Relaxed surfaces of VNa2Te2 (R-3m)

Miller indices refer to the conventional cell with roughly a = 4.3 Å, c = 22.8 Å. A slab's termination, or an adsorbate's site, needn't be the most stable one. Unless it was free, the lattice is the bulk crystal's, which may come from another functional.

A (0001) slab (4 Na, 4 Te and 2 V atoms, net moment 6 μB), relaxed in r2SCAN+rVV10:
10
Lattice="4.4295 0 0 -2.2147 3.836 0 0 0 28.8241" pbc="T T F"
Na 0 0 7.405
Te 2.215 1.279 8.997
V 0 0 10.469
Te 0 2.557 11.965
Na 0 0 13.534
Na 0 2.557 15.29
Te 0 0 16.859
V 0 2.557 18.355
Te 2.215 1.279 19.827
Na 0 2.557 21.419
